Relaxed structures: Os(0001) on HfO2(101) (tetragonal zirconia structure)

The metal film is strained to fit the substrate, and the learned potential PET-MAD placed it. DFT then relaxed the substrate's upper half and the film's two nearest planes, with the rest of the film rigid.

The substrate's slab alone (12 Hf and 24 O atoms), relaxed in r2SCAN+rVV10:
36
Lattice="0 -7.1372 0 6.2853 -3.5686 0 0 0 27.2504" pbc="T T F"
O 5.249 -9.108 5.5
O 5.249 -5.54 5.5
O 1.784 -7.182 5.749
O 1.784 -3.613 5.749
Hf 4.037 -7.074 6.448
Hf 0.816 -5.418 6.359
Hf 4.037 -3.506 6.448
Hf 0.816 -1.849 6.359
O 3.204 -8.916 7.045
O 3.204 -5.347 7.045
O 5.906 -7.262 7.266
O 5.906 -3.693 7.266
O 1.049 -5.47 8.417
O 1.049 -1.901 8.417
O 3.783 -7.137 8.719
O 3.783 -3.569 8.719
Hf 6.078 -7.137 9.303
Hf 2.936 -5.353 9.303
Hf 6.078 -3.569 9.303
Hf 2.936 -1.784 9.303
O 5.194 -8.926 9.901
O 5.194 -5.357 9.901
O 1.674 -7.254 10.186
O 1.674 -3.685 10.186
O 3.089 -5.475 11.343
O 3.089 -1.906 11.343
O 5.811 -7.138 11.559
O 5.811 -3.57 11.559
Hf 4.963 -8.871 12.152
Hf 1.898 -7.2 12.246
Hf 4.963 -5.303 12.152
Hf 1.898 -3.631 12.246
O 0.933 -5.398 12.861
O 0.933 -1.83 12.861
O 3.761 -7.31 13.096
O 3.761 -3.742 13.096

The strained film alone (28 Os atoms), relaxed in r2SCAN+rVV10:
28
Lattice="0 -7.1372 0 6.2853 -3.5686 0 0 0 27.2504" pbc="T T F"
Os 4.377 -7.724 15.351
Os 1.684 -7.214 15.351
Os 6.173 -5.685 15.351
Os 3.479 -5.175 15.351
Os 0.786 -4.665 15.351
Os 5.275 -3.136 15.351
Os 2.582 -2.626 15.351
Os 5.577 -8.74 17.446
Os 2.883 -8.23 17.446
Os 4.679 -6.191 17.446
Os 1.985 -5.681 17.446
Os 3.781 -3.642 17.446
Os 1.087 -3.132 17.446
Os 0.189 -0.583 17.446
Os 4.381 -7.727 19.597
Os 1.687 -7.217 19.597
Os 6.176 -5.688 19.597
Os 3.483 -5.178 19.597
Os 0.789 -4.668 19.597
Os 5.279 -3.138 19.597
Os 2.585 -2.629 19.597
Os 5.578 -8.746 21.753
Os 2.884 -8.236 21.753
Os 4.68 -6.197 21.753
Os 1.986 -5.688 21.753
Os 3.782 -3.648 21.753
Os 1.088 -3.139 21.753
Os 0.19 -0.589 21.753
